Relaxed surfaces of Cu2ZnSnTe2Se2 (P1)

Miller indices refer to the conventional cell with roughly a = 5.9 Å, b = 5.9 Å, c = 7.2 Å, alpha = 65.9°, beta = 65.9°, gamma = 90.0°. A slab's termination, or an adsorbate's site, needn't be the most stable one. Unless it was free, the lattice is the bulk crystal's, which may come from another functional.

A (011) slab (6 Cu, 6 Se, 3 Sn, 6 Te and 3 Zn atoms), relaxed in r2SCAN with the first 11 atoms held:
24
Lattice="5.9082 0 0 -2.9431 6.5873 0 0 0 29.648" pbc="T T F"
Te -1.362 3.219 11.342
Cu 0.129 5.241 11.914
Te 1.521 0.642 12.437
Zn 2.933 2.669 13.372
Se 1.361 4.51 13.871
Sn 2.824 6.556 14.57
Se 4.355 2.037 15.3
Cu -0.013 3.845 15.752
Te -1.364 5.839 16.639
Cu 3.07 1.274 17.211
Te 1.519 3.263 17.734
Te -1.519 4.694 7.122
Se 1.36 1.924 8.498
Zn -0.381 6.435 8.61
Sn 2.851 3.899 9.204
Se 1.492 5.997 10.076
Cu 0.061 1.281 10.393
Zn 2.953 5.265 18.65
Se 4.325 0.554 19.169
Sn -0.077 2.572 19.911
Se -1.464 4.725 20.59
Cu 2.608 0.354 20.738
Cu 2.897 3.354 21.521
Te 1.222 1.777 22.26

A (011) slab (12 Cu, 12 Se, 6 Sn, 12 Te and 6 Zn atoms), relaxed in r2SCAN with the first 22 atoms held:
48
Lattice="5.9082 0 0 0.022 13.1746 0 0 0 30.1716" pbc="T T F"
Te 4.548 0.598 11.866
Te 1.605 7.185 11.866
Cu 0.131 2.62 12.437
Cu 3.096 9.207 12.437
Te 4.488 4.609 12.961
Te 1.545 11.196 12.961
Zn 2.935 0.049 13.895
Zn 5.9 6.636 13.895
Se 1.362 1.89 14.395
Se 4.328 8.477 14.395
Sn 2.826 3.935 15.094
Sn 5.791 10.523 15.094
Se 1.413 6.004 15.823
Se 4.379 12.591 15.823
Cu 5.897 1.225 16.276
Cu 2.954 7.812 16.276
Te 4.546 3.219 17.163
Te 1.603 9.806 17.163
Cu 0.129 5.241 17.734
Cu 3.094 11.828 17.734
Te 1.521 0.642 18.258
Te 4.486 7.23 18.258
Te 1.373 8.627 7.57
Te 4.421 2.031 7.706
Se 1.549 12.351 8.93
Se 4.257 5.924 8.954
Cu 5.403 0.314 9.232
Zn 5.484 3.905 9.175
Zn 2.634 10.135 9.15
Sn 5.834 7.81 9.733
Sn 2.748 1.313 9.827
Se 1.452 3.474 10.601
Se 4.496 9.918 10.59
Cu 3.056 5.284 10.934
Cu 0.115 11.818 10.923
Zn 2.93 2.658 19.231
Zn 0.038 9.172 19.252
Se 1.434 4.567 19.63
Se 4.353 11.05 19.639
Sn 5.806 13.089 20.418
Sn 2.906 6.594 20.516
Se 4.524 2.155 21.073
Cu 2.556 10.613 21.084
Cu 5.604 4.375 21.173
Se 1.38 8.584 21.174
Cu 2.928 0.818 21.953
Te 1.375 12.285 22.618
Te 4.235 5.742 22.687

A (101) slab (6 Cu, 6 Se, 3 Sn, 6 Te and 3 Zn atoms), relaxed in r2SCAN with the first 11 atoms held:
24
Lattice="5.91 0 0 -2.92 6.6074 0 0 0 29.4854" pbc="T T F"
Te 1.579 5.958 11.786
Cu 2.987 3.896 12.419
Se 1.612 1.951 12.879
Cu -0.101 6.598 13.618
Se -1.493 4.703 14.204
Sn 0.041 2.685 14.828
Te 4.337 0.554 15.617
Zn 3.153 5.275 16.249
Te 1.577 3.306 17.066
Cu 2.985 1.244 17.699
Se -1.31 5.906 18.159
Se 1.32 4.583 7.356
Cu 2.909 6.025 8.037
Cu 2.511 3.036 8.642
Se 1.496 0.8 8.912
Sn 0.099 5.332 9.516
Te 4.359 3.21 10.318
Zn 0.181 1.297 10.988
Cu -0.014 4.028 18.959
Se 4.541 2.029 19.353
Sn -2.869 6.567 20.178
Zn 2.754 2.367 20.893
Te 1.381 4.538 21.03
Te 1.555 0.64 22.326

A (-111) slab (6 Cu, 6 Se, 3 Sn, 6 Te and 3 Zn atoms), relaxed in r2SCAN with the first 8 atoms held:
24
Lattice="7.2149 0 0 -0.0166 8.3553 0 0 0 22.1291" pbc="T T F"
Te 1.293 1.96 10.617
Se 4.687 4.142 10.56
Se 1.207 6.382 10.571
Te 4.821 0.043 10.773
Sn 7.151 4.26 11.407
Zn 3.53 6.169 11.391
Cu 3.664 2.197 11.569
Cu 0.038 8.262 11.561
Te 6.131 6.09 7.042
Te 2.446 4.245 7.147
Se 5.999 2.177 7.175
Se 2.296 8.321 7.206
Zn 1.17 2.07 7.921
Sn 4.81 0.02 7.967
Cu 4.822 4.115 8.077
Cu 1.278 6.32 8.093
Se 3.636 1.964 13.996
Se 0.083 8.311 13.994
Te 3.61 6.193 14.066
Zn 5.979 1.897 14.229
Cu 2.525 3.964 14.278
Te 0.036 4.158 14.287
Cu 6.067 6.375 14.306
Sn 2.38 0.047 15.462

A (-111) slab (6 Cu, 6 Se, 3 Sn, 6 Te and 3 Zn atoms), relaxed in r2SCAN with the first 8 atoms held:
24
Lattice="7.2149 0 0 -0.0166 8.3553 0 0 0 22.1291" pbc="T T F"
Te 1.293 1.96 10.617
Se 4.687 4.142 10.56
Se 1.207 6.382 10.571
Te 4.821 0.043 10.773
Sn 7.151 4.26 11.407
Zn 3.53 6.169 11.391
Cu 3.664 2.197 11.569
Cu 0.038 8.262 11.561
Te 6.136 6.107 7.055
Se 6.012 2.176 7.17
Se 2.305 8.307 7.206
Te 2.457 4.228 7.252
Zn 1.169 2.032 7.913
Sn 4.814 0.03 7.964
Cu 4.864 4.118 8.091
Cu 1.283 6.315 8.108
Se 3.622 1.964 13.996
Se 0.079 8.319 13.993
Te 3.604 6.191 14.065
Zn 5.969 1.903 14.219
Cu 2.518 3.968 14.279
Te 0.025 4.163 14.278
Cu 6.063 6.384 14.294
Sn 2.378 0.045 15.458

A (110) slab (6 Cu, 6 Se, 3 Sn, 6 Te and 3 Zn atoms), relaxed in r2SCAN with the first 8 atoms held:
24
Lattice="7.2419 0 0 -0.039 8.358 0 0 0 22.0917" pbc="T T F"
Cu 1.125 6.393 10.546
Sn 4.77 4.104 10.568
Cu 4.892 0.115 10.711
Zn 1.263 1.996 10.714
Se 7.185 8.343 11.364
Se 3.597 1.989 11.546
Te 0.133 4.246 11.543
Te 3.516 6.415 11.493
Sn 2.24 8.282 6.597
Cu 5.994 2.216 7.801
Se 4.794 4.229 7.893
Cu 2.446 4.361 7.879
Zn 6.083 6.282 7.865
Te 4.766 0.07 8.08
Te 1.221 2.185 8.061
Se 1.192 6.309 8.133
Sn 7.186 0.014 14.009
Cu 3.535 2.295 13.975
Cu 0.092 4.298 14.139
Zn 3.669 6.205 14.175
Se 2.383 4.218 14.669
Se 6.033 6.227 14.904
Te 2.552 0.119 14.977
Te 5.921 2.303 14.969

A (112) slab (6 Cu, 6 Se, 3 Sn, 6 Te and 3 Zn atoms), relaxed in r2SCAN with the first 8 atoms held:
24
Lattice="7.2239 0 0 -0.0361 8.358 0 0 0 22.1205" pbc="T T F"
Se 3.543 1.923 10.629
Se 0.091 4.098 10.565
Te 3.553 6.348 10.555
Te 7.222 0 10.786
Cu 1.262 2.148 11.399
Sn 4.849 4.038 11.419
Cu 4.766 0.048 11.563
Zn 1.125 6.108 11.566
Te 5.983 2.256 7.043
Se 2.52 0.014 7.226
Se 5.97 6.207 7.205
Te 2.362 4.317 7.405
Cu 3.695 6.409 7.972
Sn -0.005 8.31 7.976
Zn 3.541 2.083 8.104
Cu 7.162 4.306 8.114
Te 1.216 1.887 14.034
Se 1.128 6.105 14.024
Se 4.665 8.103 13.975
Cu 6.049 6.252 14.238
Zn 5.922 1.747 14.28
Cu 2.267 4.109 14.3
Te 4.765 4.072 14.283
Sn 2.381 8.023 15.452

A (1-11) slab (6 Cu, 6 Se, 3 Sn, 6 Te and 3 Zn atoms), relaxed in r2SCAN with the first 8 atoms held:
24
Lattice="7.2525 0 0 -0.0195 8.3553 0 0 0 22.1119" pbc="T T F"
Zn 1.25 6.165 10.542
Sn 4.88 0.078 10.557
Cu 1.134 2.193 10.721
Cu 4.761 4.08 10.712
Se 2.423 4.139 11.353
Te 2.273 0.038 11.543
Se 6.087 2.201 11.482
Te 6.06 6.133 11.57
Sn 0.138 4.425 6.602
Zn 3.674 2.175 7.796
Se 4.85 0.061 7.884
Cu 3.513 6.454 7.856
Cu 7.179 8.344 7.87
Te 1.154 2.164 8.106
Te 4.9 4.385 8.099
Se 1.202 6.402 8.104
Zn 6.087 1.908 13.988
Sn 2.452 4.236 13.999
Cu 5.926 6.355 14.132
Cu 2.278 8.23 14.131
Se -0.017 8.246 14.618
Se 3.626 6.349 14.85
Te 7.094 4.183 14.95
Te 3.635 1.922 15.019

A (100) slab (6 Cu, 6 Se, 3 Sn, 6 Te and 3 Zn atoms), relaxed in r2SCAN with the first 10 atoms held:
24
Lattice="5.91 0 0 -2.9219 6.5967 0 0 0 29.7206" pbc="T T F"
Cu -0.003 2.695 12.005
Se 1.427 4.607 12.428
Zn 0.163 6.586 13.197
Se 4.532 1.896 13.837
Sn 2.961 3.896 14.418
Te -1.413 6.06 15.262
Cu -0.171 1.313 15.849
Te 1.347 3.25 16.596
Cu -0.005 5.33 17.293
Se 4.347 0.645 17.716
Se 1.525 2.031 7.215
Zn 0.558 3.793 8.452
Se 1.641 5.926 8.467
Sn 2.956 1.229 9.101
Te -1.47 3.427 10.034
Cu 2.758 5.33 10.492
Te 1.356 0.61 11.328
Zn 3.054 2.587 18.474
Se -1.413 4.561 19.094
Sn 2.897 6.536 19.768
Te 1.425 2.167 20.566
Cu 0.212 4.551 20.751
Cu 2.948 0.534 21.525
Te 1.828 5.712 22.255

A (1-10) slab (6 Cu, 6 Se, 3 Sn, 6 Te and 3 Zn atoms), relaxed in r2SCAN with the first 8 atoms held:
24
Lattice="7.2239 0 0 -2.41 6.8291 0 0 0 24.9455" pbc="T T F"
Sn 4.785 6.747 11.319
Se 2.318 5.893 11.377
Te 0.023 2.699 11.458
Cu 2.479 3.476 11.508
Zn 3.695 0.058 13.39
Se 3.702 2.535 13.38
Cu 5.983 3.305 13.608
Te -1.143 5.875 13.626
Sn 2.328 3.5 7.112
Se -0.123 2.591 7.176
Te 2.28 6.294 7.159
Cu 6.944 0.344 7.873
Zn -1.132 3.485 9.186
Se -1.109 5.987 9.201
Te 3.631 2.53 9.429
Cu 1.196 6.795 9.412
Se -0.049 2.381 15.519
Sn 2.384 3.331 15.519
Te 2.517 6.121 15.59
Cu -2.197 6.774 15.855
Zn 5.849 3.735 17.039
Cu 3.124 0.11 17.111
Te 3.641 2.487 17.816
Se -1.219 5.922 17.824

A (010) slab (6 Cu, 6 Se, 3 Sn, 6 Te and 3 Zn atoms), relaxed in r2SCAN with the first 10 atoms held:
24
Lattice="5.9082 0 0 -2.9411 6.6178 0 0 0 29.5638" pbc="T T F"
Se -1.526 5.936 11.878
Cu 3.098 3.949 12.413
Se 4.33 1.944 13.001
Cu 2.956 0.04 13.597
Te 1.547 4.722 14.319
Sn -0.115 2.611 15.058
Te 1.605 0.525 15.725
Zn 2.958 5.189 16.501
Se 4.38 3.266 17.151
Cu 3.096 1.279 17.686
Se -1.172 4.5 7.439
Cu 3.073 5.846 8.095
Cu 3.315 3.183 8.715
Te 4.424 0.815 9.02
Sn -0.183 5.291 9.729
Te 1.563 3.221 10.472
Zn -0.036 1.201 11.242
Se 1.402 5.888 18.254
Cu -0.068 4.074 18.937
Te 1.449 2.051 19.485
Sn 2.869 6.491 20.356
Zn 3.391 2.32 21.14
Te -1.259 4.555 21.145
Se 4.401 0.551 22.304

A (111) slab (6 Cu, 6 Se, 3 Sn, 6 Te and 3 Zn atoms), relaxed in r2SCAN with the first 8 atoms held:
24
Lattice="7.2149 0 0 -2.4114 6.8399 0 0 0 24.9348" pbc="T T F"
Se 1.169 4.343 11.318
Cu 1.123 6.765 11.327
Zn -1.153 3.524 11.532
Te 5.905 0.878 11.563
Sn 2.44 3.511 13.441
Te 2.377 0.726 13.48
Se 4.905 4.359 13.557
Cu 4.732 6.777 13.617
Te 1.224 4.229 7.021
Se 5.984 0.834 7.211
Cu -0.83 3.073 7.79
Zn 1.477 6.577 7.89
Cu 2.196 3.488 9.246
Sn 0.072 0.061 9.271
Te 4.728 4.123 9.343
Se 2.487 1.008 9.415
Se 5.996 0.88 15.5
Cu 5.885 3.287 15.516
Te 1.062 4.297 15.736
Zn 3.649 0.149 15.75
Cu 2.768 3.051 17.125
Sn 7.151 0.102 17.81
Se 2.508 0.827 17.769
Te 4.953 4.092 17.761

A (20-1) slab (10 Cu, 10 Se, 5 Sn, 10 Te and 5 Zn atoms), relaxed in r2SCAN with the first 8 atoms held:
40
Lattice="5.91 0 0 0.0641 16.6884 0 0 0 22.8454" pbc="T T F"
Se 1.427 6.217 11.321
Sn 5.949 12.43 11.343
Cu 5.741 0.002 11.429
Zn 0.163 8.338 11.423
Se 1.61 10.349 11.425
Te 1.349 2.076 11.523
Cu 5.907 4.269 11.525
Te 1.575 14.75 11.458
Sn 5.872 8.286 6.961
Te 1.733 10.509 7.103
Te 1.467 14.62 7.087
Se 1.519 2.076 7.182
Se 1.704 6.271 7.221
Zn 0.601 4.249 7.769
Cu 0.373 12.49 7.846
Cu 0.401 0.104 7.865
Se 4.38 12.438 9.236
Zn 2.983 14.565 9.151
Sn 3.009 1.962 9.284
Cu 2.805 6.343 9.334
Te 4.469 4.356 9.372
Te 4.371 8.365 9.414
Cu 2.906 10.469 9.367
Se 4.578 16.523 9.354
Se 4.455 4.023 13.441
Se 4.485 16.637 13.413
Sn 2.942 6.165 13.495
Te 4.488 8.535 13.546
Zn 2.992 1.927 13.631
Cu 2.729 10.444 13.617
Te 4.302 12.524 13.616
Cu 2.984 14.78 13.599
Cu 0.304 4.077 14.975
Cu 0.568 8.499 15.098
Zn 0.582 12.554 15.082
Se 1.672 14.604 15.584
Se 1.542 10.495 15.66
Te 1.561 2.069 15.792
Te 1.386 6.226 15.76
Sn 5.72 16.503 15.83

A (02-1) slab (10 Cu, 10 Se, 5 Sn, 10 Te and 5 Zn atoms), relaxed in r2SCAN with the first 8 atoms held:
40
Lattice="5.9082 0 0 0.0279 16.7561 0 0 0 22.8338" pbc="T T F"
Cu 0.017 8.481 11.305
Se 1.39 10.476 11.339
Te 1.607 1.99 11.395
Sn 5.795 4.18 11.418
Te 1.549 6.416 11.381
Cu 0.159 12.564 11.411
Se 1.443 14.618 11.529
Zn 5.929 16.647 11.517
Sn 5.526 8.324 7.012
Te 1.616 6.259 7.144
Te 1.595 10.433 7.106
Se 1.457 2.128 7.226
Se 1.438 14.702 7.225
Cu 0.597 0.058 7.746
Cu 0.532 12.61 7.703
Zn 0.374 4.122 7.829
Cu 2.847 2.211 9.126
Te 4.487 0.197 9.277
Se 4.288 4.209 9.277
Cu 3.044 6.331 9.283
Zn 2.888 10.221 9.346
Te 4.545 12.384 9.328
Sn 2.892 14.653 9.324
Se 4.412 8.303 9.482
Se 4.342 0.019 13.385
Te 4.443 12.782 13.412
Cu 3.029 2.024 13.532
Te 4.58 8.183 13.489
Sn 2.93 10.423 13.456
Cu 2.885 14.886 13.458
Se 4.341 4.091 13.609
Zn 2.837 6.122 13.72
Cu 0.366 4.297 14.986
Cu 0.601 8.415 15.091
Zn 0.495 12.6 15.085
Te 1.549 2.171 15.599
Se 1.362 6.291 15.576
Se 1.542 10.492 15.626
Te 1.694 14.753 15.722
Sn 5.552 0.065 15.806
